Relaxed point defects in PbRb8Br7 (P-43m)

Each is one defect in a periodic cell, named by the atoms that it adds and removes. Nearby atoms may have rearranged, and its site needn't be the most stable one. Unless it was free, the lattice is the bulk crystal's, which may come from another functional.

One Br vacancy (Br55Pb8Rb64, charge -1), relaxed in r2SCAN+rVV10:
127
Lattice="13.7565 13.7565 0 13.7565 0 -13.7565 0 13.7565 -13.7565" pbc="T T T"
Pb 14.851 14.847 -26.437
Pb 26.423 26.419 -26.404
Br 18.829 18.827 -25.832
Br 22.433 22.431 -25.839
Rb 15.344 15.341 -22.55
Br 15.445 18.83 -22.451
Br 25.832 22.407 -22.461
Br 22.412 25.829 -22.46
Br 18.832 15.442 -22.448
Rb 18.879 18.878 -22.39
Br 22.337 18.917 -22.35
Br 18.92 22.334 -22.354
Rb 22.399 22.396 -22.379
Rb 12.139 12.133 -22.314
Br 15.616 11.938 -22.074
Br 11.94 15.607 -22.065
Br 15.593 15.588 -19.222
Rb 12.04 8.538 -19.002
Rb 8.543 12.04 -19.001
Rb 19.003 15.48 -19.006
Rb 15.483 19.001 -19.007
Br 15.496 8.624 -18.858
Br 18.929 18.926 -18.934
Rb 22.394 18.882 -18.884
Br 22.313 22.311 -18.928
Rb 18.885 22.392 -18.887
Br 18.858 12.063 -18.842
Br 22.444 15.438 -18.835
Br 8.632 15.494 -18.848
Br 25.827 18.808 -18.828
Br 12.066 18.855 -18.839
Br 15.44 22.443 -18.84
Br 18.812 25.825 -18.829
Rb 15.331 12.136 -18.731
Rb 12.142 15.326 -18.718
Rb 11.559 11.558 -16.113
Rb 15.97 15.97 -15.967
Br 15.572 5.456 -15.569
Br 22.047 11.943 -15.569
Br 5.459 15.571 -15.566
Br 19.226 15.564 -15.567
Br 15.565 19.226 -15.568
Br 11.944 22.047 -15.57
Br 11.939 8.278 -15.542
Rb 8.524 8.524 -15.494
Br 8.281 11.939 -15.541
Rb 19.002 19.001 -15.492
Rb 12.15 4.952 -15.364
Br 18.834 8.674 -15.45
Rb 15.337 8.813 -15.396
Rb 4.955 12.15 -15.367
Rb 18.693 12.151 -15.372
Rb 8.816 15.338 -15.388
Rb 22.564 15.358 -15.361
Rb 12.152 18.693 -15.371
Br 8.674 18.837 -15.445
Br 22.433 18.824 -15.441
Br 18.824 22.434 -15.444
Rb 15.358 22.564 -15.367
Pb 14.838 12.673 -14.854
Pb 26.416 14.851 -14.854
Pb 14.849 26.417 -14.858
Pb 12.672 14.84 -14.849
Pb 12.661 12.66 -12.672
Pb 14.857 14.854 -12.622
Rb 15.354 4.949 -12.16
Rb 12.152 8.82 -12.169
Rb 8.827 12.15 -12.169
Rb 4.95 15.352 -12.158
Rb 18.693 15.354 -12.153
Rb 15.356 18.687 -12.156
Br 8.677 8.676 -12.057
Rb 22.571 12.153 -12.143
Br 18.836 18.834 -12.071
Rb 12.155 22.571 -12.145
Rb 8.513 5.245 -12.031
Br 15.567 8.288 -11.961
Rb 5.247 8.511 -12.034
Rb 19 8.512 -12.033
Br 19.225 11.94 -11.959
Br 8.291 15.565 -11.953
Br 22.037 15.572 -11.956
Rb 8.513 18.999 -12.03
Br 11.943 19.223 -11.956
Br 15.573 22.033 -11.964
Br 11.946 5.467 -11.944
Br 5.473 11.944 -11.948
Rb 2.217 11.524 -11.553
Rb 11.525 2.213 -11.54
Rb 15.985 11.531 -11.536
Rb 11.539 15.98 -11.534
Rb 12.164 12.159 -8.816
Rb 15.358 15.354 -8.812
Br 12.068 8.69 -8.684
Br 8.697 12.065 -8.684
Br 18.825 15.45 -8.685
Br 15.452 18.822 -8.687
Rb 5.121 5.119 -8.636
Br 8.576 5.185 -8.592
Br 5.188 8.574 -8.594
Rb 8.636 8.633 -8.635
Rb 8.51 1.726 -8.51
Rb 12.026 5.253 -8.509
Rb 1.728 8.508 -8.519
Rb 15.486 8.508 -8.522
Rb 5.26 12.023 -8.514
Rb 19 12.029 -8.511
Rb 8.51 15.483 -8.516
Rb 12.03 18.996 -8.509
Br 15.563 11.935 -8.29
Br 11.939 15.558 -8.286
Br 11.949 11.945 -5.469
Br 15.558 15.551 -5.479
Rb 5.236 1.722 -5.251
Rb 1.725 5.227 -5.253
Br 5.174 5.171 -5.179
Rb 12.031 8.515 -5.248
Br 8.593 8.593 -5.177
Rb 8.519 12.029 -5.247
Rb 8.635 5.132 -5.13
Rb 5.134 8.631 -5.134
Rb 15.361 12.151 -4.958
Rb 12.155 15.356 -4.954
Rb 2.22 2.218 -2.24
Rb 11.531 11.532 -2.218
Rb 5.244 5.243 -1.737
Rb 8.51 8.511 -1.732

One Rb vacancy (Br56Pb8Rb63, charge -1), relaxed in r2SCAN+rVV10:
127
Lattice="13.7565 13.7565 0 13.7565 0 -13.7565 0 13.7565 -13.7565" pbc="T T T"
Pb 14.857 14.857 -26.409
Pb 26.431 26.433 -26.403
Br 18.834 18.834 -25.815
Br 22.443 22.443 -25.827
Rb 12.159 12.16 -22.518
Rb 15.362 15.361 -22.538
Br 18.833 15.451 -22.433
Br 15.452 18.832 -22.434
Rb 18.888 18.887 -22.38
Rb 22.394 22.393 -22.381
Br 25.829 22.445 -22.418
Br 22.445 25.828 -22.415
Br 22.34 18.924 -22.343
Br 18.924 22.339 -22.343
Br 15.587 11.957 -22.032
Br 11.959 15.587 -22.034
Br 11.977 11.977 -19.211
Br 15.571 15.568 -19.205
Rb 18.996 15.484 -18.993
Rb 15.486 18.994 -18.994
Br 22.304 22.305 -18.961
Rb 12.013 8.632 -18.877
Rb 8.633 12.013 -18.873
Br 18.923 18.922 -18.927
Rb 22.394 18.884 -18.873
Rb 18.884 22.392 -18.873
Br 15.47 8.67 -18.839
Br 18.829 12.073 -18.815
Br 22.442 15.438 -18.824
Br 8.673 15.47 -18.838
Br 12.075 18.828 -18.817
Br 25.828 18.847 -18.821
Br 15.439 22.44 -18.826
Br 18.848 25.827 -18.82
Rb 15.294 12.14 -18.657
Rb 12.142 15.294 -18.657
Rb 15.957 15.955 -15.942
Br 15.59 5.475 -15.552
Br 5.477 15.587 -15.552
Br 19.229 15.576 -15.566
Br 15.579 19.227 -15.567
Br 11.962 22.043 -15.552
Br 11.983 8.299 -15.532
Rb 8.638 8.636 -15.495
Br 8.3 11.981 -15.528
Br 22.043 11.96 -15.549
Rb 19.021 19.019 -15.482
Rb 12.161 4.991 -15.351
Br 18.834 8.694 -15.436
Rb 15.301 8.852 -15.369
Rb 8.853 15.298 -15.367
Rb 22.562 15.381 -15.351
Br 8.696 18.831 -15.437
Br 22.447 18.85 -15.439
Br 18.852 22.445 -15.439
Rb 15.384 22.56 -15.352
Rb 4.993 12.159 -15.35
Rb 18.672 12.167 -15.342
Rb 12.169 18.672 -15.343
Pb 14.779 12.62 -14.884
Pb 12.624 14.785 -14.885
Pb 26.431 14.864 -14.834
Pb 14.864 26.431 -14.834
Pb 12.624 12.623 -12.724
Pb 14.838 14.836 -12.676
Rb 12.145 8.855 -12.215
Rb 8.852 12.144 -12.21
Rb 18.688 15.358 -12.152
Rb 15.359 18.687 -12.153
Rb 15.363 4.972 -12.149
Rb 22.562 12.159 -12.128
Rb 4.973 15.362 -12.148
Br 18.836 18.834 -12.061
Rb 12.16 22.562 -12.13
Rb 8.52 5.258 -12.028
Rb 5.259 8.518 -12.028
Rb 18.998 8.517 -12.025
Br 8.674 8.673 -12.038
Rb 8.518 18.996 -12.026
Br 11.96 5.478 -11.923
Br 15.573 8.306 -11.94
Br 19.229 11.944 -11.932
Br 5.476 11.958 -11.921
Br 8.306 15.571 -11.939
Br 22.051 15.569 -11.942
Br 11.946 19.23 -11.934
Br 15.57 22.049 -11.943
Rb 15.957 11.569 -11.553
Rb 11.54 2.233 -11.523
Rb 2.231 11.538 -11.521
Rb 11.566 15.961 -11.55
Rb 12.167 12.167 -8.837
Rb 15.358 15.357 -8.823
Br 12.075 8.694 -8.68
Br 8.694 12.074 -8.677
Br 18.835 15.448 -8.676
Br 15.45 18.834 -8.676
Rb 5.13 5.129 -8.625
Br 8.59 5.175 -8.579
Br 5.175 8.589 -8.579
Rb 8.638 8.637 -8.626
Rb 8.519 1.726 -8.496
Rb 12.032 5.259 -8.496
Rb 1.726 8.517 -8.497
Rb 15.486 8.516 -8.515
Rb 5.258 12.031 -8.493
Rb 19.019 12.027 -8.49
Rb 8.517 15.485 -8.514
Rb 12.029 19.019 -8.492
Br 15.577 11.943 -8.281
Br 11.944 15.576 -8.28
Br 11.958 11.957 -5.467
Br 15.568 15.566 -5.462
Rb 5.258 1.725 -5.236
Br 5.176 5.175 -5.165
Rb 1.726 5.255 -5.236
Rb 12.029 8.51 -5.243
Br 8.591 8.591 -5.162
Rb 8.511 12.028 -5.24
Rb 8.638 5.126 -5.117
Rb 5.127 8.637 -5.116
Rb 15.379 12.157 -4.949
Rb 12.159 15.378 -4.949
Rb 2.233 2.229 -2.216
Rb 11.535 11.535 -2.219
Rb 5.261 5.259 -1.723
Rb 8.514 8.512 -1.724
